Relaxed surfaces of AgIrO3 (Pmma)

Miller indices refer to the conventional cell with roughly a = 7.2 Å, b = 3.1 Å, c = 5.5 Å. A slab's termination, or an adsorbate's site, needn't be the most stable one. Unless it was free, the lattice is the bulk crystal's, which may come from another functional.

A (001) slab (4 Ag, 4 Ir and 12 O atoms), relaxed in r2SCAN:
20
Lattice="3.0903 0 0 0 7.2184 0 0 0 25.1049" pbc="T T F"
Ag 0 1.805 7.382
O 0 0.005 8.562
O 0 3.604 8.562
Ir 1.545 3.627 9.835
O 1.545 5.414 9.811
Ir 1.545 7.2 9.835
O 1.545 1.805 9.912
O 0 3.635 11.153
O 0 7.193 11.153
Ag 0 1.805 12.523
Ag 0 5.414 12.582
O 0 0.026 13.952
O 0 3.584 13.952
O 1.545 5.414 15.193
Ir 1.545 0.018 15.27
O 1.545 1.805 15.293
Ir 1.545 3.591 15.27
O 0 3.614 16.543
O 0 7.214 16.543
Ag 0 5.414 17.723

A (001) slab with O added as an adsorbate (8 Ag, 8 Ir and 25 O atoms), relaxed in r2SCAN with the first 20 atoms held:
41
Lattice="6.1807 0 0 0 7.2184 0 0 0 25.1049" pbc="T T F"
Ag 0 1.805 6.131
Ag 3.09 1.805 6.131
O 0 0.007 7.313
O 3.09 0.007 7.313
O 0 3.603 7.313
O 3.09 3.603 7.313
Ir 1.545 3.627 8.586
Ir 4.636 3.627 8.586
O 1.545 5.414 8.56
O 4.636 5.414 8.56
Ir 1.545 7.2 8.586
Ir 4.636 7.2 8.586
O 1.545 1.805 8.667
O 4.636 1.805 8.667
O 0 3.637 9.904
O 3.09 3.637 9.904
O 0 7.191 9.904
O 3.09 7.191 9.904
Ag 0 5.414 11.333
Ag 3.09 5.414 11.333
Ag 0.01 1.806 11.236
Ag 3.081 1.806 11.236
O 0.021 0.235 12.733
O 3.074 0.234 12.732
O 0.019 3.377 12.735
O 3.072 3.379 12.734
O 1.546 5.416 13.312
O 4.638 5.415 13.296
Ir 1.547 0.001 14.007
Ir 4.638 -0.001 13.978
Ir 1.546 3.614 14.009
Ir 4.636 3.613 13.982
O 4.636 1.806 14.416
O 1.547 1.807 14.493
O 3.114 3.975 15.156
O 6.158 3.974 15.157
O 3.115 6.857 15.154
O 6.161 6.859 15.155
Ag 0.199 5.421 16.781
Ag 2.89 5.423 16.779
O 1.548 5.425 18.285

A (001) slab with O added as an adsorbate (8 Ag, 8 Ir and 25 O atoms), relaxed in r2SCAN with the first 20 atoms held:
41
Lattice="6.1807 0 0 0 7.2184 0 0 0 25.1049" pbc="T T F"
Ag 0 1.805 6.131
Ag 3.09 1.805 6.131
O 0 0.007 7.313
O 3.09 0.007 7.313
O 0 3.603 7.313
O 3.09 3.603 7.313
Ir 1.545 3.627 8.586
Ir 4.636 3.627 8.586
O 1.545 5.414 8.56
O 4.636 5.414 8.56
Ir 1.545 7.2 8.586
Ir 4.636 7.2 8.586
O 1.545 1.805 8.667
O 4.636 1.805 8.667
O 0 3.637 9.904
O 3.09 3.637 9.904
O 0 7.191 9.904
O 3.09 7.191 9.904
Ag 0 5.414 11.333
Ag 3.09 5.414 11.333
Ag 3.088 1.81 11.347
Ag 6.178 1.795 11.354
O 6.179 3.831 12.791
O 3.089 3.861 12.791
O 3.088 6.972 12.803
O 6.179 6.976 12.831
O 1.582 1.806 13.331
O 4.595 1.805 13.33
Ir 1.546 3.592 14.03
Ir 4.631 3.591 14.03
Ir 1.568 0.028 14.056
Ir 4.607 0.027 14.055
O 1.53 5.417 14.672
O 4.646 5.417 14.672
O 6.179 3.282 15.232
O 3.088 3.351 15.227
O 3.088 0.286 15.251
O 6.178 0.353 15.267
Ag 3.089 5.376 16.527
Ag 6.178 5.093 16.56
O 6.177 7.216 16.584

A (001) slab with O added as an adsorbate (8 Ag, 8 Ir and 25 O atoms), relaxed in r2SCAN with the first 20 atoms held:
41
Lattice="6.1807 0 0 0 7.2184 0 0 0 25.1049" pbc="T T F"
Ag 0 1.805 6.131
Ag 3.09 1.805 6.131
O 0 0.007 7.313
O 3.09 0.007 7.313
O 0 3.603 7.313
O 3.09 3.603 7.313
Ir 1.545 3.627 8.586
Ir 4.636 3.627 8.586
O 1.545 5.414 8.56
O 4.636 5.414 8.56
Ir 1.545 7.2 8.586
Ir 4.636 7.2 8.586
O 1.545 1.805 8.667
O 4.636 1.805 8.667
O 0 3.637 9.904
O 3.09 3.637 9.904
O 0 7.191 9.904
O 3.09 7.191 9.904
Ag 0 5.414 11.333
Ag 3.09 5.414 11.333
Ag 0 1.805 11.246
Ag 3.09 1.804 11.222
O 0 0.224 12.736
O 3.09 0.248 12.733
O 0 3.385 12.736
O 3.09 3.357 12.731
O 1.571 5.413 13.299
O 4.61 5.413 13.299
Ir 1.555 3.611 13.993
Ir 4.626 3.611 13.993
Ir 1.555 7.216 13.994
Ir 4.626 7.216 13.994
O 1.53 1.804 14.465
O 4.651 1.804 14.465
O 0 3.979 15.148
O 0 6.838 15.145
O 3.09 3.967 15.166
O 3.09 6.859 15.168
Ag 0 5.421 16.661
Ag 3.09 5.403 16.944
O 0 5.29 18.517

A (001) slab (8 Ag, 8 Ir and 24 O atoms), relaxed in r2SCAN with the first 20 atoms held:
40
Lattice="6.1807 0 0 0 7.2184 0 0 0 25.1049" pbc="T T F"
Ag 0 1.805 6.131
Ag 3.09 1.805 6.131
O 0 0.007 7.313
O 3.09 0.007 7.313
O 0 3.603 7.313
O 3.09 3.603 7.313
Ir 1.545 3.627 8.586
Ir 4.636 3.627 8.586
O 1.545 5.414 8.56
O 4.636 5.414 8.56
Ir 1.545 7.2 8.586
Ir 4.636 7.2 8.586
O 1.545 1.805 8.667
O 4.636 1.805 8.667
O 0 3.637 9.904
O 3.09 3.637 9.904
O 0 7.191 9.904
O 3.09 7.191 9.904
Ag 0 5.414 11.333
Ag 3.09 5.414 11.333
Ag 3.089 1.804 11.36
Ag 6.179 1.805 11.36
O 0 3.854 12.81
O 3.09 3.855 12.81
O 0 6.976 12.809
O 3.09 6.972 12.811
O 1.545 1.805 13.333
O 4.634 1.805 13.333
Ir 1.544 0.023 14.046
Ir 4.635 0.023 14.047
Ir 1.545 3.589 14.047
Ir 4.635 3.589 14.047
O 1.544 5.414 14.72
O 4.636 5.414 14.72
O 0 0.28 15.235
O 3.09 0.277 15.236
O 0 3.33 15.235
O 3.09 3.332 15.235
Ag 0 5.414 16.516
Ag 3.09 5.417 16.516

A (001) slab with O2H added as an adsorbate (8 Ag, 1 H, 8 Ir and 26 O atoms), relaxed in r2SCAN with the first 20 atoms held:
43
Lattice="6.1807 0 0 0 7.2184 0 0 0 25.1049" pbc="T T F"
Ag 0 1.805 6.131
Ag 3.09 1.805 6.131
O 0 0.007 7.313
O 3.09 0.007 7.313
O 0 3.603 7.313
O 3.09 3.603 7.313
Ir 1.545 3.627 8.586
Ir 4.636 3.627 8.586
O 1.545 5.414 8.56
O 4.636 5.414 8.56
Ir 1.545 7.2 8.586
Ir 4.636 7.2 8.586
O 1.545 1.805 8.667
O 4.636 1.805 8.667
O 0 3.637 9.904
O 3.09 3.637 9.904
O 0 7.191 9.904
O 3.09 7.191 9.904
Ag 0 5.414 11.333
Ag 3.09 5.414 11.333
Ag 3.089 1.808 11.236
Ag 6.176 1.809 11.24
O 3.09 0.233 12.731
O 6.174 0.228 12.731
O 3.081 3.387 12.728
O 6.169 3.396 12.73
O 1.546 5.421 13.313
O 4.623 5.418 13.318
Ir 1.544 0.005 13.986
Ir 4.631 0.004 13.988
Ir 1.534 3.617 13.994
Ir 4.624 3.614 13.993
O 1.534 1.811 14.426
O 4.63 1.81 14.437
O 3.072 3.96 15.162
O 6.177 3.96 15.156
O 0.007 6.888 15.17
O 3.077 6.898 15.175
Ag 3.183 5.515 16.817
Ag 6.032 5.574 16.795
O 5.51 4.85 18.659
O 4.055 4.897 18.768
H 3.862 3.986 19.029

A (001) slab with O2H added as an adsorbate (8 Ag, 1 H, 8 Ir and 26 O atoms), relaxed in r2SCAN with the first 20 atoms held:
43
Lattice="6.1807 0 0 0 7.2184 0 0 0 25.1049" pbc="T T F"
Ag 0 1.805 6.131
Ag 3.09 1.805 6.131
O 0 0.007 7.313
O 3.09 0.007 7.313
O 0 3.603 7.313
O 3.09 3.603 7.313
Ir 1.545 3.627 8.586
Ir 4.636 3.627 8.586
O 1.545 5.414 8.56
O 4.636 5.414 8.56
Ir 1.545 7.2 8.586
Ir 4.636 7.2 8.586
O 1.545 1.805 8.667
O 4.636 1.805 8.667
O 0 3.637 9.904
O 3.09 3.637 9.904
O 0 7.191 9.904
O 3.09 7.191 9.904
Ag 0 5.414 11.333
Ag 3.09 5.414 11.333
Ag 0.004 1.806 11.241
Ag 3.088 1.806 11.237
O 0.024 0.205 12.724
O 3.094 0.223 12.727
O 3.079 3.392 12.723
O 6.174 3.411 12.716
O 1.566 5.414 13.352
O 4.618 5.418 13.353
Ir 1.557 0 13.994
Ir 4.651 0.005 13.984
Ir 1.534 3.608 13.987
Ir 4.625 3.612 13.991
O 1.536 1.806 14.422
O 4.652 1.808 14.379
O 3.087 3.902 15.191
O 6.165 3.921 15.156
O 3.129 6.949 15.183
O 6.172 6.9 15.187
Ag 0.32 5.478 16.746
H 2.268 3.095 16.8
Ag 3.071 5.624 16.814
O 1.812 3.065 17.668
O 1.717 4.432 18.051

A (001) slab (8 Ag, 8 Ir and 24 O atoms), relaxed in r2SCAN with the first 20 atoms held:
40
Lattice="6.1807 0 0 0 7.2184 0 0 0 25.1049" pbc="T T F"
Ag 0 1.805 6.131
Ag 3.09 1.805 6.131
O 0 0.007 7.313
O 3.09 0.007 7.313
O 0 3.603 7.313
O 3.09 3.603 7.313
Ir 1.545 3.627 8.586
Ir 4.636 3.627 8.586
O 1.545 5.414 8.56
O 4.636 5.414 8.56
Ir 1.545 7.2 8.586
Ir 4.636 7.2 8.586
O 1.545 1.805 8.667
O 4.636 1.805 8.667
O 0 3.637 9.904
O 3.09 3.637 9.904
O 0 7.191 9.904
O 3.09 7.191 9.904
Ag 0 5.414 11.333
Ag 3.09 5.414 11.333
Ag 0 1.805 11.271
Ag 3.091 1.805 11.271
O 0.001 0.026 12.697
O 3.091 0.025 12.697
O 0 3.584 12.697
O 3.09 3.585 12.697
O 1.545 5.414 13.948
O 4.637 5.414 13.948
Ir 1.546 0.017 14.016
Ir 4.636 0.017 14.015
O 1.546 1.805 14.047
O 4.635 1.805 14.047
Ir 1.545 3.593 14.016
Ir 4.636 3.593 14.015
O 0 0.001 15.29
O 3.091 0 15.29
O 0 3.608 15.29
O 3.091 3.61 15.29
Ag 3.092 5.414 16.463
Ag 6.178 5.414 16.462
